Relaxed structures from a DFT study of Ru(PF3)5 adsorbed on Ru(0001)

They can include metastable forms and reference structures, such as a clean host or a free molecule. Learned potentials proposed many of the starting structures, and made any amorphous part.

A slab (F15P5Ru101), relaxed in rev-vdW-DF2 with the first 50 atoms held:
121
Lattice="13.5531 0 0 -6.7765 11.7373 0 0 0 27.5" pbc="T T F"
Ru 0 1.565 6
Ru 2.711 1.565 6
Ru 5.421 1.565 6
Ru 8.132 1.565 6
Ru 10.842 1.565 6
Ru -1.355 3.912 6
Ru 1.355 3.912 6
Ru 4.066 3.912 6
Ru 6.777 3.912 6
Ru 9.487 3.912 6
Ru -2.711 6.26 6
Ru 0 6.26 6
Ru 2.711 6.26 6
Ru 5.421 6.26 6
Ru 8.132 6.26 6
Ru -4.066 8.607 6
Ru -1.355 8.607 6
Ru 1.355 8.607 6
Ru 4.066 8.607 6
Ru 6.776 8.607 6
Ru -5.421 10.955 6
Ru -2.711 10.955 6
Ru 0 10.955 6
Ru 2.711 10.955 6
Ru 5.421 10.955 6
Ru 1.355 0.782 8.138
Ru 4.066 0.782 8.138
Ru 6.777 0.782 8.138
Ru 9.487 0.782 8.138
Ru 12.198 0.782 8.138
Ru 0 3.13 8.138
Ru 2.711 3.13 8.138
Ru 5.421 3.13 8.138
Ru 8.132 3.13 8.138
Ru 10.843 3.13 8.138
Ru -1.355 5.477 8.138
Ru 1.355 5.477 8.138
Ru 4.066 5.477 8.138
Ru 6.777 5.477 8.138
Ru 9.487 5.477 8.138
Ru -2.711 7.825 8.138
Ru 0 7.825 8.138
Ru 2.711 7.825 8.138
Ru 5.421 7.825 8.138
Ru 8.132 7.825 8.138
Ru -4.066 10.172 8.138
Ru -1.355 10.172 8.138
Ru 1.355 10.172 8.138
Ru 4.066 10.172 8.138
Ru 6.777 10.172 8.138
Ru -0.002 1.566 10.276
Ru 2.709 1.567 10.276
Ru 5.42 1.566 10.276
Ru 8.13 1.566 10.275
Ru 10.841 1.566 10.275
Ru -1.357 3.913 10.275
Ru 1.354 3.913 10.275
Ru 4.064 3.913 10.275
Ru 6.775 3.913 10.275
Ru 9.486 3.913 10.276
Ru -2.712 6.261 10.276
Ru -0.001 6.261 10.277
Ru 2.709 6.262 10.277
Ru 5.42 6.261 10.277
Ru 8.13 6.261 10.276
Ru -4.067 8.608 10.276
Ru -1.357 8.608 10.276
Ru 1.355 8.608 10.277
Ru 4.063 8.607 10.277
Ru 6.775 8.608 10.276
Ru -5.423 10.955 10.276
Ru -2.712 10.955 10.276
Ru -0.002 10.956 10.276
Ru 2.709 10.956 10.276
Ru 5.42 10.956 10.276
Ru 1.354 0.783 12.342
Ru 4.065 0.783 12.341
Ru 6.775 0.785 12.341
Ru 9.486 0.788 12.339
Ru 12.197 0.785 12.341
Ru -0.002 3.13 12.341
Ru 2.71 3.126 12.339
Ru 5.421 3.129 12.341
Ru 8.131 3.131 12.342
Ru 10.842 3.13 12.342
Ru -1.358 5.478 12.341
Ru 1.351 5.478 12.342
Ru 4.068 5.478 12.341
Ru 6.778 5.477 12.341
Ru 9.486 5.478 12.342
Ru -2.712 7.825 12.342
Ru -0.002 7.826 12.342
Ru 2.71 7.826 12.345
Ru 5.421 7.826 12.342
Ru 8.131 7.825 12.342
Ru -4.067 10.173 12.342
Ru -1.358 10.173 12.341
Ru 1.352 10.173 12.342
Ru 4.068 10.173 12.342
Ru 6.778 10.173 12.341
F 1.553 5.282 15.55
F 3.967 5.279 15.546
F 1.546 10.36 15.548
F 3.959 10.373 15.547
F 5.727 7.833 15.831
F -0.214 7.822 15.887
P 2.762 5.764 16.454
P 2.755 9.882 16.454
P 5.025 7.827 17.232
P 0.516 7.819 17.273
Ru 2.769 7.823 17.342
F 2.761 4.515 17.427
F 2.748 11.13 17.427
F -0.249 6.622 17.938
F 5.806 6.632 17.881
F -0.254 9.009 17.946
F 5.803 9.019 17.89
P 2.773 7.824 19.583
F 2.046 6.659 20.368
F 4.148 7.787 20.365
F 2.11 9.025 20.369

A slab (F15P5Ru101), relaxed in rev-vdW-DF2 with the first 50 atoms held:
121
Lattice="13.5531 0 0 -6.7765 11.7373 0 0 0 27.5" pbc="T T F"
Ru 0 1.565 6
Ru 2.711 1.565 6
Ru 5.421 1.565 6
Ru 8.132 1.565 6
Ru 10.842 1.565 6
Ru -1.355 3.912 6
Ru 1.355 3.912 6
Ru 4.066 3.912 6
Ru 6.777 3.912 6
Ru 9.487 3.912 6
Ru -2.711 6.26 6
Ru 0 6.26 6
Ru 2.711 6.26 6
Ru 5.421 6.26 6
Ru 8.132 6.26 6
Ru -4.066 8.607 6
Ru -1.355 8.607 6
Ru 1.355 8.607 6
Ru 4.066 8.607 6
Ru 6.776 8.607 6
Ru -5.421 10.955 6
Ru -2.711 10.955 6
Ru 0 10.955 6
Ru 2.711 10.955 6
Ru 5.421 10.955 6
Ru 1.355 0.782 8.138
Ru 4.066 0.782 8.138
Ru 6.777 0.782 8.138
Ru 9.487 0.782 8.138
Ru 12.198 0.782 8.138
Ru 0 3.13 8.138
Ru 2.711 3.13 8.138
Ru 5.421 3.13 8.138
Ru 8.132 3.13 8.138
Ru 10.843 3.13 8.138
Ru -1.355 5.477 8.138
Ru 1.355 5.477 8.138
Ru 4.066 5.477 8.138
Ru 6.777 5.477 8.138
Ru 9.487 5.477 8.138
Ru -2.711 7.825 8.138
Ru 0 7.825 8.138
Ru 2.711 7.825 8.138
Ru 5.421 7.825 8.138
Ru 8.132 7.825 8.138
Ru -4.066 10.172 8.138
Ru -1.355 10.172 8.138
Ru 1.355 10.172 8.138
Ru 4.066 10.172 8.138
Ru 6.777 10.172 8.138
Ru -0.002 1.566 10.276
Ru 2.709 1.566 10.275
Ru 5.42 1.565 10.275
Ru 8.13 1.566 10.276
Ru 10.841 1.566 10.276
Ru -1.357 3.913 10.276
Ru 1.354 3.913 10.276
Ru 4.064 3.914 10.277
Ru 6.775 3.914 10.277
Ru 9.486 3.913 10.276
Ru -2.712 6.261 10.276
Ru -0.002 6.261 10.276
Ru 2.709 6.26 10.275
Ru 5.42 6.261 10.276
Ru 8.13 6.26 10.275
Ru -4.067 8.608 10.276
Ru -1.357 8.608 10.276
Ru 1.354 8.608 10.277
Ru 4.064 8.609 10.276
Ru 6.776 8.609 10.276
Ru -5.423 10.955 10.276
Ru -2.712 10.956 10.276
Ru -0.001 10.956 10.276
Ru 2.709 10.956 10.276
Ru 5.42 10.956 10.275
Ru 1.355 0.783 12.342
Ru 4.063 0.781 12.341
Ru 6.777 0.78 12.34
Ru 9.486 0.783 12.342
Ru 12.197 0.783 12.342
Ru -0.001 3.131 12.342
Ru 2.707 3.131 12.341
Ru 5.418 3.131 12.342
Ru 8.133 3.13 12.341
Ru 10.842 3.131 12.342
Ru -1.356 5.478 12.342
Ru 1.353 5.477 12.341
Ru 4.066 5.477 12.341
Ru 6.774 5.481 12.341
Ru 9.487 5.479 12.341
Ru -2.712 7.825 12.342
Ru -0.002 7.825 12.342
Ru 2.707 7.825 12.341
Ru 5.422 7.825 12.341
Ru 8.132 7.825 12.341
Ru -4.067 10.173 12.342
Ru -1.357 10.173 12.341
Ru 1.354 10.173 12.342
Ru 4.063 10.176 12.34
Ru 6.777 10.175 12.341
F 5.421 2.807 15.484
F 5.302 8.258 15.53
F 7.619 3.764 15.725
F 3.114 7.258 15.671
F 8.032 6.797 15.94
F 2.685 4.204 15.971
P 6.252 3.679 16.517
P 4.449 7.355 16.516
P 7.378 6.523 17.337
P 3.337 4.52 17.36
Ru 5.356 5.52 17.43
F 6.658 2.477 17.463
F 3.979 8.533 17.463
F 3.182 3.105 18.02
F 2.118 5.241 18.034
F 8.595 5.824 18.035
F 7.528 7.957 17.953
P 5.351 5.521 19.672
F 5.381 4.152 20.461
F 4.133 6.162 20.451
F 6.518 6.246 20.457

A slab (F15P5Ru101), relaxed in rev-vdW-DF2 with the first 50 atoms held:
121
Lattice="13.5531 0 0 -6.7765 11.7373 0 0 0 27.5" pbc="T T F"
Ru 0 1.565 6
Ru 2.711 1.565 6
Ru 5.421 1.565 6
Ru 8.132 1.565 6
Ru 10.842 1.565 6
Ru -1.355 3.912 6
Ru 1.355 3.912 6
Ru 4.066 3.912 6
Ru 6.777 3.912 6
Ru 9.487 3.912 6
Ru -2.711 6.26 6
Ru 0 6.26 6
Ru 2.711 6.26 6
Ru 5.421 6.26 6
Ru 8.132 6.26 6
Ru -4.066 8.607 6
Ru -1.355 8.607 6
Ru 1.355 8.607 6
Ru 4.066 8.607 6
Ru 6.776 8.607 6
Ru -5.421 10.955 6
Ru -2.711 10.955 6
Ru 0 10.955 6
Ru 2.711 10.955 6
Ru 5.421 10.955 6
Ru 1.355 0.782 8.138
Ru 4.066 0.782 8.138
Ru 6.777 0.782 8.138
Ru 9.487 0.782 8.138
Ru 12.198 0.782 8.138
Ru 0 3.13 8.138
Ru 2.711 3.13 8.138
Ru 5.421 3.13 8.138
Ru 8.132 3.13 8.138
Ru 10.843 3.13 8.138
Ru -1.355 5.477 8.138
Ru 1.355 5.477 8.138
Ru 4.066 5.477 8.138
Ru 6.777 5.477 8.138
Ru 9.487 5.477 8.138
Ru -2.711 7.825 8.138
Ru 0 7.825 8.138
Ru 2.711 7.825 8.138
Ru 5.421 7.825 8.138
Ru 8.132 7.825 8.138
Ru -4.066 10.172 8.138
Ru -1.355 10.172 8.138
Ru 1.355 10.172 8.138
Ru 4.066 10.172 8.138
Ru 6.777 10.172 8.138
Ru -0.001 1.565 10.276
Ru 2.709 1.566 10.276
Ru 5.42 1.565 10.277
Ru 8.13 1.566 10.276
Ru 10.842 1.566 10.276
Ru -1.357 3.913 10.276
Ru 1.354 3.914 10.276
Ru 4.065 3.914 10.276
Ru 6.775 3.913 10.276
Ru 9.486 3.913 10.275
Ru -2.712 6.261 10.276
Ru -0.001 6.261 10.275
Ru 2.709 6.26 10.275
Ru 5.419 6.261 10.276
Ru 8.13 6.261 10.276
Ru -4.068 8.608 10.276
Ru -1.357 8.608 10.276
Ru 1.354 8.609 10.277
Ru 4.064 8.609 10.277
Ru 6.775 8.608 10.276
Ru -5.423 10.956 10.276
Ru -2.712 10.956 10.276
Ru -0.001 10.955 10.275
Ru 2.709 10.955 10.276
Ru 5.419 10.955 10.275
Ru 1.354 0.783 12.342
Ru 4.065 0.783 12.342
Ru 6.773 0.783 12.341
Ru 9.488 0.782 12.342
Ru 12.199 0.783 12.341
Ru -0.001 3.13 12.342
Ru 2.709 3.131 12.342
Ru 5.42 3.131 12.342
Ru 8.129 3.134 12.34
Ru 10.843 3.133 12.34
Ru -1.356 5.478 12.342
Ru 1.353 5.476 12.341
Ru 4.066 5.475 12.34
Ru 6.775 5.478 12.342
Ru 9.486 5.478 12.342
Ru -2.712 7.825 12.342
Ru -0.003 7.825 12.341
Ru 2.707 7.826 12.342
Ru 5.423 7.825 12.341
Ru 8.131 7.825 12.342
Ru -4.067 10.173 12.342
Ru -1.357 10.172 12.341
Ru 1.355 10.172 12.341
Ru 4.064 10.175 12.342
Ru 6.776 10.174 12.341
F 9.532 1.14 15.499
F 2.768 7.428 15.501
F 7.315 0.225 15.728
F 4.983 8.361 15.692
F 0.075 8.907 15.934
F 5.482 11.37 15.969
P 8.681 0.279 16.525
P 3.629 8.299 16.51
P 0.72 9.196 17.332
Ru 2.764 10.153 17.428
P 4.802 11.112 17.356
F 8.295 1.484 17.475
F 4.042 7.101 17.458
F 11.751 0.807 17.972
F 0.53 7.778 17.977
F -0.488 9.937 18.001
F 5.997 10.391 18.073
P 2.775 10.14 19.669
F 3.807 9.228 20.445
F 1.474 9.703 20.456
F 3.071 11.477 20.459

A slab (F15P5Ru101), relaxed in rev-vdW-DF2 with the first 50 atoms held:
121
Lattice="13.5531 0 0 -6.7765 11.7373 0 0 0 27.5" pbc="T T F"
Ru 0 1.565 6
Ru 2.711 1.565 6
Ru 5.421 1.565 6
Ru 8.132 1.565 6
Ru 10.842 1.565 6
Ru -1.355 3.912 6
Ru 1.355 3.912 6
Ru 4.066 3.912 6
Ru 6.777 3.912 6
Ru 9.487 3.912 6
Ru -2.711 6.26 6
Ru 0 6.26 6
Ru 2.711 6.26 6
Ru 5.421 6.26 6
Ru 8.132 6.26 6
Ru -4.066 8.607 6
Ru -1.355 8.607 6
Ru 1.355 8.607 6
Ru 4.066 8.607 6
Ru 6.776 8.607 6
Ru -5.421 10.955 6
Ru -2.711 10.955 6
Ru 0 10.955 6
Ru 2.711 10.955 6
Ru 5.421 10.955 6
Ru 1.355 0.782 8.138
Ru 4.066 0.782 8.138
Ru 6.777 0.782 8.138
Ru 9.487 0.782 8.138
Ru 12.198 0.782 8.138
Ru 0 3.13 8.138
Ru 2.711 3.13 8.138
Ru 5.421 3.13 8.138
Ru 8.132 3.13 8.138
Ru 10.843 3.13 8.138
Ru -1.355 5.477 8.138
Ru 1.355 5.477 8.138
Ru 4.066 5.477 8.138
Ru 6.777 5.477 8.138
Ru 9.487 5.477 8.138
Ru -2.711 7.825 8.138
Ru 0 7.825 8.138
Ru 2.711 7.825 8.138
Ru 5.421 7.825 8.138
Ru 8.132 7.825 8.138
Ru -4.066 10.172 8.138
Ru -1.355 10.172 8.138
Ru 1.355 10.172 8.138
Ru 4.066 10.172 8.138
Ru 6.777 10.172 8.138
Ru -0.001 1.566 10.276
Ru 2.709 1.566 10.276
Ru 5.42 1.566 10.275
Ru 8.13 1.565 10.275
Ru 10.841 1.566 10.276
Ru -1.357 3.913 10.276
Ru 1.354 3.913 10.276
Ru 4.064 3.913 10.276
Ru 6.775 3.914 10.277
Ru 9.486 3.914 10.277
Ru -2.712 6.26 10.275
Ru -0.002 6.261 10.276
Ru 2.709 6.261 10.276
Ru 5.42 6.26 10.275
Ru 8.13 6.261 10.276
Ru -4.067 8.609 10.276
Ru -1.357 8.608 10.276
Ru 1.354 8.608 10.276
Ru 4.064 8.608 10.277
Ru 6.775 8.609 10.276
Ru -5.423 10.956 10.275
Ru -2.712 10.955 10.276
Ru -0.002 10.956 10.276
Ru 2.709 10.956 10.276
Ru 5.42 10.956 10.276
Ru 1.354 0.783 12.342
Ru 4.065 0.783 12.342
Ru 6.774 0.781 12.34
Ru 9.488 0.78 12.34
Ru 12.196 0.783 12.342
Ru -0.001 3.131 12.342
Ru 2.709 3.131 12.342
Ru 5.418 3.13 12.341
Ru 8.129 3.131 12.342
Ru 10.844 3.13 12.341
Ru -1.356 5.479 12.341
Ru 1.354 5.478 12.342
Ru 4.064 5.477 12.341
Ru 6.776 5.477 12.341
Ru 9.485 5.48 12.341
Ru -2.71 7.825 12.341
Ru -0.001 7.825 12.342
Ru 2.709 7.825 12.342
Ru 5.417 7.825 12.341
Ru 8.133 7.825 12.342
Ru -4.066 10.175 12.341
Ru -1.357 10.173 12.342
Ru 1.354 10.173 12.341
Ru 4.065 10.173 12.342
Ru 6.774 10.176 12.34
F 8.133 2.757 15.484
F 8.037 8.21 15.526
F 10.335 3.707 15.726
F 5.841 7.225 15.675
F -2.795 6.742 15.943
F 5.399 4.175 15.963
P 8.966 3.627 16.517
P 7.181 7.313 16.516
P -3.45 6.464 17.339
P 6.053 4.482 17.353
Ru 8.076 5.472 17.429
F 9.368 2.424 17.464
F 6.722 8.494 17.464
F 5.891 3.064 18.007
F 4.838 5.206 18.031
F -2.236 5.755 18.032
F -3.291 7.894 17.962
P 8.067 5.469 19.67
F 6.87 6.147 20.449
F 8.052 4.097 20.456
F 9.256 6.154 20.459
